Relaxed structures: Mn3Ni2

In Mn3Ni2, every Mn atom was replaced by Cr or Fe. Each began in the structure of Mn3Ni2, and the atoms and the lattice relaxed within its symmetry.

Mn3Ni2 (P4/mmm), spin-polarized, relaxed in PBEsol (VASP) (doubtful):
{"group": "P4/mmm", "cell": {"a": 2.755, "c": 15.276}, "sites": [["Mn", "1a", 0, 0, 0], ["Mn", "1d", 0.5, 0.5, 0.5], ["Mn", "2g", 0, 0, 0.2028], ["Mn", "2g", 0, 0, 0.4042], ["Ni", "2h", 0.5, 0.5, 0.1013], ["Ni", "2h", 0.5, 0.5, 0.3044]]}

Mn3Ni2 (P4/mmm), spin-polarized, relaxed in r2SCAN (our DFT code) (doubtful):
{"group": "P4/mmm", "cell": {"a": 2.927, "c": 14.575}, "sites": [["Mn", "1a", 0, 0, 0], ["Mn", "1d", 0.5, 0.5, 0.5], ["Mn", "2g", 0, 0, 0.2001], ["Mn", "2g", 0, 0, 0.4003], ["Ni", "2h", 0.5, 0.5, 0.0999], ["Ni", "2h", 0.5, 0.5, 0.2995]]}

Cr3Ni2 (P4/mmm), spin-polarized, unstable to distortion according to a learned potential, relaxed in LDA (our DFT code) (doubtful):
{"group": "P4/mmm", "cell": {"a": 2.948, "c": 12.315}, "sites": [["Cr", "1a", 0, 0, 0], ["Cr", "1d", 0.5, 0.5, 0.5], ["Cr", "2g", 0, 0, 0.1964], ["Cr", "2g", 0, 0, 0.3975], ["Ni", "2h", 0.5, 0.5, 0.0983], ["Ni", "2h", 0.5, 0.5, 0.2937]]}

Cr3Ni2 (P4/mmm), spin-polarized, unstable to distortion according to a learned potential, relaxed in r2SCAN (our DFT code) (doubtful):
{"group": "P4/mmm", "cell": {"a": 2.93, "c": 14.501}, "sites": [["Cr", "1a", 0, 0, 0], ["Cr", "1d", 0.5, 0.5, 0.5], ["Cr", "2g", 0, 0, 0.2], ["Cr", "2g", 0, 0, 0.4002], ["Ni", "2h", 0.5, 0.5, 0.1002], ["Ni", "2h", 0.5, 0.5, 0.2986]]}

Fe3Ni2 (P4/mmm), spin-polarized, relaxed in PBEsol (VASP):
{"group": "P4/mmm", "cell": {"a": 2.451, "c": 18.049}, "sites": [["Fe", "1a", 0, 0, 0], ["Fe", "1d", 0.5, 0.5, 0.5], ["Fe", "2g", 0, 0, 0.1972], ["Fe", "2g", 0, 0, 0.3939], ["Ni", "2h", 0.5, 0.5, 0.0986], ["Ni", "2h", 0.5, 0.5, 0.2957]]}

Fe3Ni2 (P4/mmm), spin-polarized, relaxed in LDA (our DFT code):
{"group": "P4/mmm", "cell": {"a": 2.41, "c": 17.854}, "sites": [["Fe", "1a", 0, 0, 0], ["Fe", "1d", 0.5, 0.5, 0.5], ["Fe", "2g", 0, 0, 0.1974], ["Fe", "2g", 0, 0, 0.3946], ["Ni", "2h", 0.5, 0.5, 0.0989], ["Ni", "2h", 0.5, 0.5, 0.2964]]}
